Relaxed point defects in TaNiGa (F-43m)

Each is one defect in a periodic cell, named by the atoms that it adds and removes. Nearby atoms may have rearranged, and its site needn't be the most stable one. Unless it was free, the lattice is the bulk crystal's, which may come from another functional.

One Ni vacancy (Ga20Ni19Ta20), relaxed in r2SCAN:
59
Lattice="2.8495 -5.699 -8.5485 -8.5485 -5.699 -2.8495 -11.398 -11.398 -22.796" pbc="T T T"
Ta -16.994 -22.696 -34.095
Ga -14.241 -19.942 -31.34
Ta -11.403 -17.092 -28.5
Ni -12.823 -18.522 -27.07
Ni -9.958 -15.667 -27.084
Ga -17.093 -17.102 -25.652
Ga -8.55 -14.247 -25.668
Ta -14.243 -17.092 -25.64
Ga -11.389 -17.098 -25.646
Ta -11.392 -14.246 -25.646
Ni -12.817 -15.667 -24.219
Ni -9.973 -12.81 -24.212
Ta -11.398 -17.09 -22.793
Ta -8.551 -14.255 -22.796
Ta -14.238 -14.246 -22.794
Ga -11.394 -14.217 -22.796
Ni -9.973 -15.672 -21.371
Ni -12.807 -12.807 -21.375
Ni -7.14 -12.807 -21.367
Ga -14.248 -14.247 -19.955
Ta -8.651 -11.298 -20.046
Ta -11.395 -14.255 -19.947
Ga -8.553 -14.217 -19.947
Ga -11.402 -11.403 -19.94
Ga -5.722 -11.399 -19.945
Ni -9.974 -12.81 -18.531
Ni -7.137 -9.978 -18.537
Ta -11.4 -11.399 -17.087
Ga -8.55 -11.398 -17.122
Ta -5.7 -11.4 -17.103
Ta -8.554 -8.553 -17.092
Ni -7.124 -12.823 -15.672
Ni -9.975 -9.979 -15.667
Ni -4.273 -9.979 -15.677
Ta -5.694 -8.553 -14.252
Ga -11.398 -11.429 -14.243
Ta -8.548 -11.4 -14.241
Ga -5.698 -11.398 -14.223
Ga -8.548 -8.548 -14.239
Ga -2.848 -8.548 -14.225
Ta -0.006 -8.547 -14.247
Ni -7.11 -9.978 -12.807
Ni -4.27 -7.14 -12.807
Ta -8.558 -8.547 -11.4
Ga -5.705 -8.544 -11.402
Ta -2.949 -8.649 -11.295
Ni -7.115 -7.136 -9.974
Ni -1.434 -7.136 -9.973
Ta -5.6 -8.649 -8.651
Ga -5.699 -5.73 -8.553
Ta -2.85 -5.692 -8.551
Ga -8.524 -8.548 -8.55
Ga 0.023 -5.7 -8.55
Ni -4.278 -7.14 -7.14
Ni -1.43 -4.269 -7.125
Ta -5.697 -5.7 -5.709
Ga -2.858 -5.7 -5.698
Ni -4.29 -4.269 -4.261
Ga -2.874 -2.849 -2.848
